Relaxed structures: amorphous SiO2/HfO2 with an oxide layer of 50% Nb and 50% Te

Each slab has the added oxide between SiO2 below and HfO2 above. Learned potentials melted, quenched and relaxed it. DFT then relaxed only its middle, for up to 12 steps.

A slab (Hf24Nb4O114Si24Te4), relaxed in r2SCAN:
170
Lattice="10.5 0 0 0 10.5 0 0 0 30" pbc="T T F"
O 4.976 3.59 5.301
O 7.311 4.863 5.352
O 5.118 6.359 5.361
O 6.064 8.851 5.413
O 5.819 0.955 5.502
O 8.28 0.032 5.633
O 8.697 2.614 5.607
O 0.345 1.408 5.679
O 3.318 1.573 5.779
Si 5.746 4.946 5.817
O 3.46 8.271 6.016
Si 6.719 10.214 6.037
Si 4.845 2.131 6.053
O 9.864 5.05 6.11
Si 5.002 7.804 6.09
Si 9.296 1.217 6.183
Si 8.514 4.124 6.164
Si 1.825 1.175 6.357
O 1.703 10.051 6.362
O 1.164 7.209 6.568
Si 2.095 8.552 6.843
Si 0.31 5.913 7.142
O 5.679 4.941 7.45
O 1.847 2.175 7.645
O 5.481 2.404 7.563
O 7.958 3.794 7.661
O 5.318 7.782 7.69
O 6.62 9.999 7.675
O 9.252 0.925 7.812
O 1.253 4.799 7.874
Si 6.4 3.652 8.134
O 9.771 6.56 8.167
O 2.117 8.838 8.441
Si 1.799 3.466 8.623
Si 5.643 9.071 8.624
O 8.858 8.914 8.841
O 4.357 10.012 8.942
Si 9.05 0.004 9.128
Si 9.313 7.462 9.424
O 3.121 3.835 9.484
Si 2.974 9.563 9.627
O 6.348 3.762 9.708
O 0.839 2.724 9.754
O 10.454 0.124 9.88
O 6.346 8.796 10.044
O 7.951 0.604 10.146
O 8.015 6.818 10.201
O 2.362 0.422 10.265
Si 0.953 1.231 10.44
O 0.002 7.507 10.538
O 3.355 8.437 10.73
O 5.506 1.41 10.782
O 5.401 6.617 10.931
Si 6.753 7.508 10.939
Si 5.862 3.007 11.035
Si 3.204 4.274 11.06
O 2.938 5.869 11.117
Si 7.007 1.034 11.366
Si 3.928 7.104 11.42
O 4.656 3.866 11.64
O 7.22 2.601 11.881
O 0.571 1.526 11.988
O 2.127 3.612 12.028
Si 10.322 7.874 12.119
O 9.225 9.051 12.192
O 10.061 3.997 12.535
O 6.957 7.851 12.527
O 6.956 0.061 12.651
Si 0.8 2.961 12.684
O 1.215 8.333 12.816
O 9.895 6.583 13.02
O 3.975 7.334 13.033
O 7.783 5.137 13.325
Si 9.407 5.11 13.515
Te 7.787 9.194 13.632
Nb 2.385 7.502 14.078
O 1.085 2.753 14.258
O 5.454 3.955 14.343
Te 6.414 5.522 14.608
O 1.975 5.791 14.786
O 6.178 8.902 14.783
O 9.868 4.826 15.045
O 2.724 8.547 15.389
O 7.607 1.835 15.502
Nb 1.48 4.096 15.539
O 4.762 1.203 15.654
Nb 6.058 2.571 15.75
O 7.287 4.675 15.997
O 3.027 3.443 16.121
Te 5.363 9.122 16.519
Nb 9.125 4.839 17.119
O 5.932 7.417 17.142
Hf 3.464 1.658 17.232
O 0.573 4.013 17.17
O 8.905 6.545 17.208
O 1.781 0.661 17.326
O 6.659 10.103 17.444
O 5.513 3.05 17.492
O 8.032 3.737 18.154
O 4.304 0.665 18.66
O 2.852 2.734 18.857
Hf 1.096 0.173 19.095
O 10.066 5.105 19.105
O 4.898 5.398 19.104
O 2.192 8.815 19.079
O 10.136 9.287 19.06
O 2.192 5.579 19.172
Hf 5.968 7.164 19.224
O 4.8 8.825 19.164
O 0.066 1.988 19.264
Hf 6.332 3.855 19.312
Hf 6.141 0.005 19.41
Te 1.09 7.234 19.422
Hf 1.169 3.747 19.469
O 7.334 5.824 19.818
O 5.856 2.008 19.87
O 7.23 8.61 19.965
O 7.979 0.491 20.204
O 2.48 0.372 20.616
Hf 3.881 1.983 20.571
Hf 8.955 5.27 20.749
Hf 3.648 5.405 20.745
Hf 3.545 9.033 20.715
Hf 9.001 9.18 20.652
Hf 9.169 1.98 20.753
O 7.865 3.526 20.776
O 2.491 3.702 21.024
O 9.975 7.23 21.036
O 2.252 7.254 21.002
O 4.893 7.177 21.125
O 4.979 0.054 21.202
O 10.293 0.234 21.25
O 10.384 3.737 21.217
O 5.012 3.864 21.166
O 3.848 1.972 22.845
O 9.099 1.967 22.844
O 3.85 5.464 22.839
O 9.097 5.469 22.839
O 3.848 8.981 22.837
O 9.096 8.98 22.835
O 1.123 1.97 23.043
O 6.373 1.966 23.033
O 1.12 5.467 23.037
O 6.372 5.463 23.04
O 1.121 8.971 23.033
O 6.37 8.966 23.037
Hf 0.005 0.22 23.328
Hf 5.254 0.217 23.325
Hf 0.007 3.716 23.331
Hf 5.255 3.713 23.33
Hf 0.008 7.219 23.323
Hf 5.26 7.215 23.327
Hf 2.591 1.968 24.43
Hf 7.838 1.964 24.426
Hf 2.593 5.467 24.422
Hf 7.843 5.463 24.425
Hf 2.592 8.971 24.421
Hf 7.843 8.968 24.422
O 3.881 0.22 24.799
O 9.13 0.216 24.8
O 3.883 3.718 24.803
O 9.13 3.719 24.799
O 1.446 7.219 24.845
O 3.884 7.22 24.792
O 9.135 7.221 24.793
O 1.439 0.217 24.854
O 6.687 0.217 24.851
O 1.442 3.721 24.857
O 6.691 3.712 24.855
O 6.696 7.215 24.851

A slab (Hf24Nb4O114Si24Te4), relaxed in r2SCAN:
170
Lattice="10.5 0 0 0 10.5 0 0 0 31" pbc="T T F"
O 4.485 0.013 5.292
O 4.401 7.62 5.354
O 4.502 2.638 5.838
O 2.312 8.982 5.932
Si 3.951 9.093 5.891
O 3.802 5.15 6.034
Si 5.057 1.201 6.289
O 6.688 1.162 6.454
Si 4.222 6.594 6.635
O 2.048 3.235 6.666
Si 3.596 3.694 6.682
O 0.42 6.954 7.069
Si 1.615 8.083 7.141
O 8.996 0.065 7.341
O 10.227 4.294 7.291
O 5.656 6.439 7.377
O 4.698 9.013 7.354
O 2.917 7.122 7.55
O 8.428 6.353 7.567
Si 7.608 0.792 7.77
O 4.47 0.941 7.806
Si 0.862 3.185 7.766
Si 9.959 5.845 7.808
O 0.477 1.61 7.949
O 0.916 9.347 7.942
Si 10.395 0.1 8.203
O 4.059 3.789 8.23
Si 6.963 6.134 8.27
Si 5.059 10.08 8.502
O 8.03 2.126 8.641
O 6.933 4.547 8.56
O 6.671 10.283 8.669
O 1.39 3.783 9.193
O 10.313 5.854 9.401
Si 7.557 3.377 9.48
Si 4.634 3.493 9.724
O 6.943 6.964 9.68
O 10.05 0.094 9.783
O 4.35 9.804 9.895
O 6.11 2.842 10.103
O 8.977 3.807 10.177
Si 0.067 4.428 10.189
O 4.805 4.976 10.314
O 3.481 2.758 10.555
O 3.987 7.318 10.604
O 8.769 8.555 10.689
Si 7.409 7.77 10.994
Si 4.532 8.749 11.088
Si 9.812 9.721 11.097
O 2.219 0.638 11.288
Si 4.278 5.958 11.407
O 6.133 8.707 11.45
O 0.748 9.064 11.6
O 0.447 4.559 11.73
Si 2.997 1.958 11.854
Si 2.034 9.858 12.226
O 9.155 0.048 12.295
O 7.913 6.814 12.28
O 3.497 9.123 12.283
O 3.12 5.411 12.351
O 5.472 6.32 12.456
O 4.317 1.567 12.669
O 1.849 2.562 12.835
O 9.394 2.579 12.969
O 7.049 1.418 13.163
Si 8.677 1.182 13.364
Nb 0.419 3.599 13.624
Te 0.042 7.056 13.573
Te 6.824 6.152 13.716
Te 5.535 0.492 13.838
O 1.627 10.164 13.771
Si 2.826 5.663 13.931
O 1.933 7.044 14.012
O 9.93 5.362 14.138
O 6.59 7.866 14.389
O 1.933 4.513 14.512
O 4.248 5.758 14.738
O 9.031 0.724 14.841
O 10.015 8.023 15.044
O 4.979 1.744 15.11
O 0.144 2.764 15.312
Te 2.111 0.587 15.372
O 6.634 10.22 15.395
Si 6.718 8.704 15.847
O 3.336 9.81 15.936
O 0.594 0.028 16.292
O 7.444 2.299 16.332
Si 4.61 5.426 16.32
O 6.16 5.832 16.513
Hf 9.405 1.703 16.564
O 4.491 3.851 16.646
O 7.952 8.155 16.724
O 5.462 8.332 16.816
Nb 5.699 2.333 16.858
O 1.617 7.97 16.928
Hf 10.049 8.779 16.99
O 3.625 6.373 17.219
O 1.629 4.563 17.354
Hf 3.542 8.526 17.547
O 8.921 0.032 17.723
O 4.983 0.952 17.872
O 10.108 6.918 17.902
Nb 1.509 6.287 17.992
O 8.993 3.139 18.215
Hf 6.517 6.98 18.236
O 0.463 1.679 18.42
O 6.311 3.273 18.56
O 2.829 9.939 18.82
O 7.88 5.51 18.896
O 0.285 9.245 18.95
O 3.211 2.778 18.965
Hf 1.259 3.374 18.988
O 2.64 7.376 19.279
O 7.806 8.024 19.392
O 5.166 8.312 19.368
Hf 9.755 0.366 19.54
O 0.734 5.43 19.543
O 5.352 5.754 19.451
Hf 3.88 0.911 19.643
Nb 8.006 3.661 19.673
Hf 9.353 6.645 19.841
Hf 4.839 3.859 19.933
Hf 1.8 8.917 20.407
O 5.683 0.684 20.452
O 8.998 2.092 20.628
Hf 6.639 9.404 20.576
O 9.162 4.823 20.866
O 1.113 3.038 20.99
O 6.429 3.399 21.041
O 3.486 4.974 20.995
Hf 4.506 6.811 21.011
O 0.269 7.764 21.046
O 8.536 9.882 20.968
O 0.565 0.125 21.235
O 3.885 2.356 21.261
O 3.125 10.277 21.373
O 8.63 7.099 21.835
O 5.99 8.063 21.815
O 2.908 7.635 21.933
Hf 10.276 1.974 22.26
Hf 2.565 3.707 22.385
Hf 5.317 1.78 22.58
O 5.516 5.866 22.616
Hf 9.773 8.928 22.575
Hf 9.911 5.502 22.712
O 5.995 10.363 22.81
O 1.45 5.234 22.955
Hf 2.353 0.143 23.19
O 9.543 3.567 23.236
O 9.502 0.399 23.333
Hf 7.216 7.186 23.271
O 1.601 2.071 23.362
O 7.023 2.274 23.528
O 4.235 3.695 23.464
O 1.068 9.198 23.494
O 10.482 7.109 23.742
Hf 2.073 7.266 23.745
O 8.158 8.865 23.889
O 4.07 0.885 24.014
O 8.279 5.608 23.978
Hf 7.791 0.523 24.448
O 3.19 8.999 24.446
Hf 5.109 9.45 24.427
Hf 4.877 5.408 24.487
O 5.675 7.478 24.598
Hf 7.916 3.65 24.663
O 3.123 6.139 24.989
O 6.261 4.409 25.461
O 8.514 1.995 25.567
O 6.349 10.331 25.618

A slab (Hf24Nb4O114Si24Te4), relaxed in r2SCAN:
170
Lattice="10.5 0 0 0 10.5 0 0 0 30" pbc="T T F"
O 0.985 2.749 5.165
O 1.237 5.369 5.292
O 4.037 5.784 5.363
O 2.121 0.061 5.539
O 10.129 0.573 5.54
O 2.299 7.861 5.517
O 9.185 4.072 5.747
Si 2.515 6.272 5.84
O 8.583 8.67 5.844
Si 1.067 1.28 5.874
O 7.373 2.01 5.927
Si 0.334 4.105 5.862
O 6.572 4.59 5.851
O 6.233 7.219 5.911
Si 5.492 5.781 6.177
Si 7.741 3.559 6.378
Si 1.964 9.177 6.414
O 6.373 9.893 6.384
Si 7.108 8.425 6.543
Si 9.562 9.841 6.452
Si 7.122 0.737 6.942
O 0.416 9.106 6.964
O 1.441 1.63 7.443
O 8.574 0.166 7.469
O 0.587 4.054 7.463
O 2.531 6.176 7.457
O 5.068 5.57 7.737
O 2.905 9.26 7.74
O 7.752 3.458 8.034
O 3.155 3.699 8.007
O 7.347 8.009 8.103
O 6.284 1.317 8.198
Si 1.657 3.068 8.179
Si 3.575 5.255 8.291
Si 7.103 2.435 9.083
Si 2.48 9.397 9.345
Si 7.439 7.533 9.637
O 1.084 8.616 9.737
O 1.589 2.843 9.784
O 3.486 5.634 9.834
O 2.246 0.381 9.935
O 6.833 6.049 9.949
O 9.027 7.567 9.909
O 8.245 1.717 10.003
O 6.217 3.382 10.009
O 3.86 8.856 9.994
O 6.519 8.595 10.516
Si 10.243 8.364 10.65
Si 2.163 1.719 10.841
Si 6.543 4.733 10.862
Si 4.978 8.56 11.107
O 9.468 9.76 11.096
O 3.761 1.899 11.372
Si 3.924 5.745 11.38
Nb 8.278 0.671 11.57
O 5.145 4.729 11.698
O 4.639 7.131 11.712
O 7.757 4.497 11.862
O 0.172 7.455 11.884
O 6.427 1.13 12.072
O 1.238 1.792 12.121
O 2.65 5.503 12.273
O 4.887 9.537 12.366
O 9.182 1.475 12.79
Te 4.951 2.072 12.843
Si 8.253 4.859 13.387
O 8.772 6.402 13.422
Si 10.232 7.147 13.434
O 2.5 9.498 13.623
O 9.489 3.911 13.683
Hf 0.457 2.616 13.793
Si 2.245 5.349 13.847
Si 4.062 9.639 13.77
O 2.065 3.762 14.025
O 0.87 6.152 14.014
O 4.45 0.752 14.091
O 10.209 8.555 14.175
O 6.954 4.556 14.327
O 3.484 5.938 14.74
O 4.671 8.613 14.883
O 0.676 1.065 14.974
Hf 1.133 9.545 15.169
Si 6.534 4.908 15.891
O 5.917 6.398 15.9
O 0.23 3.49 16.101
Te 4.059 7.205 16.081
O 2.097 7.918 16.062
O 5.411 3.869 16.506
O 10.014 6.399 16.468
O 2.476 0.185 16.556
O 7.924 4.684 16.702
O 0.063 9.441 16.886
Hf 1.065 1.67 16.99
O 2.723 2.969 16.992
O 9.509 1.417 17.137
Nb 9.787 4.694 17.135
Hf 0.557 7.738 17.64
Nb 4.174 3.503 17.939
O 1.036 5.545 18.186
O 4.863 9.142 18.227
Nb 8.349 0.715 18.35
O 7.736 9.434 18.259
Hf 3.299 10.35 18.356
O 3.646 5.246 18.507
O 6.958 1.803 18.611
O 4.351 1.698 18.752
O 9.536 3.693 18.779
O 1.573 1.114 18.855
O 2.065 8.57 18.931
O 9.701 7.458 19.073
O 5.719 3.852 19.526
O 6.247 6.734 19.517
Hf 6.327 8.786 19.483
O 2.297 3.463 19.699
Te 2.001 5.292 19.785
O 9.179 0.929 20.049
O 3.313 10.439 20.441
Hf 5.803 1.806 20.507
O 6.266 10.411 20.54
Hf 9.312 3.433 20.698
Te 5.962 5.337 20.703
Hf 2.19 1.653 20.799
O 0.096 5.126 20.765
Hf 9.339 6.768 20.816
O 7.907 5.186 20.859
Hf 2.332 8.78 20.932
O 8.064 8.375 21.23
O 0.909 10.413 21.308
O 4.062 2.383 21.429
O 7.52 2.609 21.384
O 3.976 7.894 21.42
Hf 9.542 10.067 21.432
O 0.448 2.558 21.458
O 0.375 8.004 21.456
O 2.317 1.209 23.068
O 5.826 1.212 23.065
O 9.327 1.212 23.061
O 2.315 6.461 23.069
O 5.824 6.466 23.065
O 9.322 6.465 23.072
O 2.32 3.733 23.267
O 5.823 3.737 23.258
O 9.321 3.739 23.259
O 2.33 8.986 23.264
O 5.829 8.989 23.256
O 9.332 8.987 23.264
Hf 7.574 2.621 23.547
Hf 0.569 2.619 23.55
Hf 4.073 2.621 23.553
Hf 0.579 7.869 23.558
Hf 4.079 7.872 23.551
Hf 7.579 7.872 23.552
Hf 5.824 5.206 24.647
Hf 5.832 10.454 24.648
Hf 9.332 10.457 24.648
Hf 2.321 5.204 24.653
Hf 9.321 5.205 24.652
Hf 2.33 10.454 24.653
O 0.573 1.243 25.022
O 4.075 1.246 25.021
O 7.583 1.246 25.016
O 0.573 6.494 25.029
O 4.071 6.496 25.019
O 7.57 6.497 25.025
O 0.567 4.052 25.079
O 4.075 4.056 25.078
O 7.571 4.055 25.075
O 0.584 9.302 25.085
O 4.085 9.304 25.079
O 7.578 9.305 25.077

A slab (Hf24Nb4O114Si24Te4), relaxed in r2SCAN:
170
Lattice="10.5 0 0 0 10.5 0 0 0 30" pbc="T T F"
O 5.09 1.649 5.272
O 2.459 2.173 5.287
O 3.092 10.142 5.254
O 7.808 2.2 5.537
O 2.63 7.328 5.561
Si 3.602 1.123 5.757
O 6.095 4.151 5.798
O 10.441 2.784 5.852
O 2.141 4.635 5.945
O 9.418 0.23 6.015
Si 6.279 2.517 5.989
O 0.182 6.115 6.007
Si 3.26 8.761 6.105
Si 1.507 3.139 6.184
Si 9.194 1.832 6.313
Si 1.749 6.162 6.337
O 4.846 8.746 6.328
O 8.343 5.433 6.444
O 9.32 8.074 6.572
O 6.265 6.781 6.744
Si 6.777 5.261 6.789
Si 9.443 6.507 6.943
O 7.219 9.412 6.867
Si 8.832 9.543 6.968
Si 6.088 8.315 7.234
O 3.617 1.126 7.388
O 6.202 2.205 7.587
O 2.619 8.9 7.582
O 1.699 2.822 7.779
O 8.988 1.961 7.938
O 1.749 6.509 7.945
O 6.53 4.688 8.289
Si 3.077 2.262 8.415
O 4.138 3.494 8.515
O 9.324 9.931 8.466
O 9.465 6.393 8.575
Si 5.746 3.326 8.666
Si 2.61 7.685 8.657
O 5.972 8.357 8.867
O 3.969 6.852 8.971
Si 9.202 0.875 9.11
O 0.091 1.111 9.845
Si 5.424 7.187 9.791
O 2.688 1.733 9.896
O 6.851 6.38 9.942
O 7.859 0.808 9.988
Si 8.5 6.527 9.966
O 2.033 8.266 10.037
O 6.225 2.917 10.155
Si 1.383 1.313 10.771
O 8.787 7.935 10.769
Si 7.249 1.936 10.951
O 8.938 5.348 10.989
O 5.063 7.579 11.293
O 8.579 2.687 11.492
Si 1.816 8.832 11.54
O 1.74 10.44 11.522
O 0.866 2.447 11.814
O 6.365 1.18 12.065
O 0.487 8.193 12.143
Si 9.394 8.13 12.28
Si 9.893 2.673 12.471
Si 8.781 5.265 12.617
O 2.966 8.378 12.562
Si 4.497 7.948 12.763
O 9.905 4.173 13.105
O 9.035 6.791 13.144
O 8.896 9.446 13.072
O 7.368 4.712 13.208
O 5.298 9.246 13.353
O 3.857 1.34 13.52
O 9.607 1.497 13.521
Te 4.942 4.669 13.57
Nb 5.59 0.625 13.698
O 4.601 6.621 13.693
Si 8.957 0.154 14.195
O 5.804 2.729 14.272
O 3.376 3.993 14.432
O 7.388 0.475 14.545
Te 7.461 3.541 15.101
Nb 3.441 2.199 15.316
O 5.898 4.93 15.273
O 9.878 10.354 15.467
O 8.685 5.21 15.555
O 4.825 0.698 15.682
O 1.788 1.66 15.756
Te 6.977 7.567 16.115
O 5.136 8.032 16.102
Te 9.975 5.809 16.768
O 3.968 3.059 16.933
O 6.899 3.267 16.956
Hf 0.193 0.826 17.076
O 7.181 9.256 17.061
Hf 4.838 9.754 17.068
O 9.599 2.396 17.248
O 9.002 7.323 17.3
O 6.663 6.216 17.41
Hf 5.293 4.564 17.555
O 3.004 9.909 17.582
O 3.748 5.911 17.724
O 9.429 10.284 18.241
O 9.274 4.952 18.275
O 1.52 1.238 18.648
Hf 8.313 2.932 18.689
O 5.605 10.301 18.802
O 1.245 7.447 18.886
O 1.637 4.657 19.031
Nb 7.79 9.738 18.97
O 6.896 4.554 19.163
O 6.637 7.976 19.195
O 7.512 1.179 19.335
Hf 2.601 2.82 19.253
O 4.408 3.915 19.314
Nb 2.814 6.418 19.251
Hf 8.007 6.47 19.358
O 3.702 8.182 19.353
Hf 2.867 10.118 19.617
O 3.855 1.426 19.933
O 8.96 8.403 19.875
O 9.448 3.197 20.233
Hf 5.709 0.891 20.646
O 9.582 6.119 20.616
O 4.288 6.201 20.645
Hf 0.278 7.883 20.64
Hf 0.333 4.489 20.68
Hf 5.3 8.096 20.705
Hf 5.635 4.587 20.768
O 1.467 9.523 20.919
O 1.802 3.019 21.051
O 1.632 6.292 21.122
O 6.847 6.26 21.114
O 6.911 9.735 21.052
O 4.318 9.809 21.111
O 6.431 2.755 21.161
O 0.41 1.005 22.779
O 5.659 0.999 22.791
O 0.405 4.5 22.78
O 5.655 4.494 22.793
O 0.407 8.002 22.781
O 5.656 7.99 22.792
O 2.939 0.999 22.975
O 8.188 0.997 22.985
O 2.935 4.503 22.977
O 8.182 4.495 22.993
O 2.937 8.002 22.977
O 8.185 7.997 22.988
Hf 7.071 2.745 23.279
Hf 1.821 2.75 23.258
Hf 7.071 6.246 23.279
Hf 1.821 6.252 23.261
Hf 7.074 9.747 23.275
Hf 1.822 9.751 23.261
Hf 4.405 0.998 24.372
Hf 9.663 0.998 24.37
Hf 4.404 4.499 24.373
Hf 9.662 4.496 24.372
Hf 4.404 7.998 24.373
Hf 9.661 7.998 24.371
O 0.458 2.751 24.737
O 0.457 6.249 24.738
O 5.7 9.747 24.742
O 0.456 9.753 24.736
O 5.701 2.745 24.752
O 8.515 2.744 24.805
O 3.258 2.75 24.788
O 5.701 6.243 24.752
O 8.516 6.249 24.801
O 3.258 6.252 24.793
O 3.257 9.749 24.795
O 8.514 9.749 24.801

A slab (Hf24Nb4O114Si24Te4), relaxed in r2SCAN:
170
Lattice="10.5 0 0 0 10.5 0 0 0 30" pbc="T T F"
O 4.387 8.602 5.277
O 2.157 7.042 5.417
O 7.006 9.18 5.442
O 1.742 9.541 5.495
O 4.971 0.527 5.688
O 9.665 8.575 5.705
Si 2.89 8.423 5.853
Si 5.517 9.542 5.994
O 5.868 2.868 6.132
O 10.315 5.756 6.097
O 10.125 0.453 6.225
O 2.182 4.626 6.157
O 7.888 6.806 6.201
O 8.047 4.34 6.302
Si 8.16 8.385 6.276
Si 0.329 9.527 6.315
O 3.144 2.26 6.44
Si 1.388 6 6.395
Si 4.702 1.822 6.599
O 0.4 2.81 6.616
Si 8.85 5.644 6.766
Si 1.938 3.24 6.92
Si 7.188 3.207 7.024
Si 9.874 1.693 7.197
O 8.286 2.009 7.179
O 3.113 8.473 7.47
O 5.635 9.435 7.607
O 1.496 6.551 7.926
O 8.072 8.752 7.87
O 0.643 9.047 7.853
O 5.762 6.202 8.024
O 4.987 1.571 8.191
O 8.966 5.626 8.389
Si 1.843 8.073 8.394
O 1.97 3.516 8.505
O 6.578 3.609 8.493
O 10.328 1.296 8.682
Si 6.776 9.222 8.734
Si 5.495 2.666 9.268
O 7.259 10.475 9.661
O 4.136 3.326 9.832
Te 5.76 6.361 9.795
Si 2.555 2.95 9.901
Si 9.072 6.134 9.916
O 2.195 8.128 9.946
O 6.186 8.226 9.873
O 1.944 1.429 10.132
O 9.67 7.663 10.057
Si 0.325 1.137 10.185
O 7.543 5.995 10.48
O 6.186 2.107 10.595
O 10.347 10.187 10.688
O 10.044 5.269 10.869
Si 6.759 0.678 11.04
O 10.09 2.228 11.175
O 2.076 3.684 11.235
Si 9.99 8.722 11.248
Si 2.262 7.847 11.547
O 5.594 10.296 11.705
O 2.289 6.301 11.966
O 3.623 8.548 12.049
O 7.917 1.035 12.113
O 0.82 8.355 12.131
Hf 0.96 4.891 12.159
O 8.69 8.69 12.213
Si 9.104 2.068 12.465
Si 5.037 9.085 12.618
O 6.156 7.905 12.713
O 8.618 3.569 12.892
O 8.242 6.263 13.16
Si 7.721 7.813 13.178
O 6.18 4.604 13.365
O 10.03 1.393 13.615
Si 7.782 4.775 13.634
O 5.138 2.116 13.852
O 0.842 4.254 14.05
O 4.734 9.742 14.066
O 2.042 0.487 14.154
Nb 3.874 0.883 14.591
Nb 4.849 3.924 14.558
O 7.838 8.452 14.64
O 3.034 2.929 14.691
O 3.795 5.465 14.839
Te 0.298 0.558 15.112
O 7.983 4.72 15.234
Si 1.609 3.532 15.277
O 8.748 0.353 15.752
O 0.77 2.227 15.912
O 5.61 3.788 16.233
O 4.155 0.867 16.323
Te 7.599 9.468 16.261
O 1.976 4.462 16.532
Nb 3.161 6.075 16.662
O 1.927 7.34 16.88
Nb 7.439 4.206 17.011
O 4.854 6.914 17.009
O 8.734 8.29 17.093
O 8.647 2.893 17.155
O 7.602 5.721 18.067
Te 4.731 1.687 18.515
O 7.27 0.516 18.566
O 3.183 5.82 18.628
O 3.071 0.679 18.675
O 10.378 0.851 18.796
O 6.786 3.316 18.798
O 10.401 6.109 18.772
O 3.418 3.114 18.884
O 6.798 8.318 18.93
O 3.335 8.491 18.941
O 10.427 3.333 19.048
Hf 5.024 7.408 18.953
Hf 8.766 7.368 18.971
O 10.475 8.596 18.964
Hf 8.645 2 19.104
Hf 1.56 7.298 19.128
Hf 1.498 2.045 19.287
O 5.089 0.695 20.16
O 5.248 5.869 20.176
Hf 6.939 9.921 20.277
Hf 3.436 4.615 20.375
Hf 6.88 4.598 20.399
Hf 10.343 4.813 20.367
Hf 3.304 9.895 20.399
Hf 10.339 10.001 20.393
O 8.516 5.881 20.492
O 1.664 5.876 20.608
O 8.615 0.635 20.687
O 1.587 0.653 20.712
O 8.62 8.61 20.733
O 8.551 3.321 20.795
O 1.728 3.357 20.84
O 1.65 8.609 20.84
O 5.086 8.723 20.811
O 5.11 3.473 20.912
O 3.37 4.532 22.498
O 6.872 4.529 22.498
O 10.369 4.532 22.497
O 3.377 9.778 22.494
O 6.871 9.781 22.496
O 10.378 9.783 22.493
O 3.373 2.004 22.684
O 6.868 2.004 22.689
O 10.37 2.006 22.691
O 3.371 7.253 22.694
O 6.875 7.251 22.686
O 10.367 7.255 22.692
Hf 1.621 3.122 22.977
Hf 5.12 3.123 22.979
Hf 8.619 3.121 22.979
Hf 1.62 8.369 22.977
Hf 5.124 8.369 22.978
Hf 8.62 8.371 22.977
Hf 3.373 0.534 24.075
Hf 6.87 0.536 24.08
Hf 10.372 0.534 24.077
Hf 3.368 5.783 24.084
Hf 6.871 5.785 24.081
Hf 10.366 5.784 24.082
O 1.625 9.738 24.448
O 8.625 9.744 24.445
O 1.625 1.68 24.5
O 5.118 1.684 24.507
O 8.619 1.684 24.506
O 1.618 4.488 24.453
O 5.117 4.491 24.454
O 8.618 4.491 24.453
O 1.614 6.93 24.506
O 5.123 6.932 24.505
O 8.617 6.936 24.512
O 5.124 9.741 24.45
